Computed properties of HgPSeS2 (C2/m)

HgPSeS2 was modelled from ZnPSeS2 (C2/m; itself a constructed crystal) by replacing Zn by Hg.

The geometry is from HSE06+D3 (VASP, 450 eV cutoff) under symmetry constraints. Values from r2SCAN+D3(BJ) (our DFT code) and the machine-learned potential PET-OMAD-S+D3(BJ) follow a separate relaxation.

Computing times, on virtual CPUs of a shared AMD EPYC server
Method | k-points | One run
HSE06+D3 (VASP) | 2×2×2 | not given
r2SCAN+D3(BJ) (our DFT code) | 5×5×4 | 70 s on 1 CPU
r2SCAN+D4 (VASP) | 5×5×4 | not given
LMBJ (VASP) | 5×5×4 | not given
DD-PBE0 (our DFT code) | 3×3×2 | 56 s on 1 CPU
PET-OMAD-S+D3(BJ) | n/a | under 1 s on 1 CPU
One run is the wall time to compute the 10-atom cell from scratch, at fixed geometry with those k-points, plus any analysis of its bands, orbitals and charges, which differs between methods. One run of DD-PBE0 (our DFT code) leaves out the run for its permittivity. Semilocal runs correct the energies, forces and stresses of HSE06+D3 (VASP) for a coarse k-mesh, and a single run's time leaves them out.

A machine-learned potential finds that this structure, once disturbed, distorts and gains at least 17 meV per atom. Spin-orbit coupling is left out of the properties listed below, though the crystal holds Hg. The formation energy's elemental references include orthorhombic P and the S8 molecule. HSE06+D3 (VASP): In tests on layered crystals, this functional mostly had a layer's own lattice within 1%, but put the layers 2 to 3% too far apart. The HSE06+D3 k-mesh is coarse, which can put its gap about 0.1 eV off.

The crystal is monoclinic, C2/m (No. 12), with a = 6.577 Å, b = 10.878 Å, c = 7.241 Å, β = 110.4°. Its sites are P 4i (0.556, 0, 0.166); S 8j (0.228, 0.3462, 0.261); Hg 4g (0, 0.1771, 0); Se 4i (0.260, 0, 0.244).

Band gap (eV): HSE06+D3 gives 1.41, r2SCAN+D3(BJ) gives 0.79
Formation energy (eV/atom): r2SCAN+D3(BJ) gives −0.285, PET-OMAD-S+D3(BJ) gives −0.227
Volume per atom (Å³): HSE06+D3 gives 24.27, r2SCAN+D3(BJ) gives 23.71, PET-OMAD-S+D3(BJ) gives 21.68
Harmonic-mean electron mass (m_e): r2SCAN+D3(BJ) gives 0.214

In HSE06+D3 the gap is indirect; the valence edge is mainly S p and Se p. rVV10 in our DFT code disagrees on the band gap, giving 0.20 eV. OptB88-vdW in the program VASP disagrees on the band gap, giving 0.30 eV.

At 0 K, HSE06+D3 finds it unstable, with imaginary vibration at the zone centre (down to 64i cm⁻¹).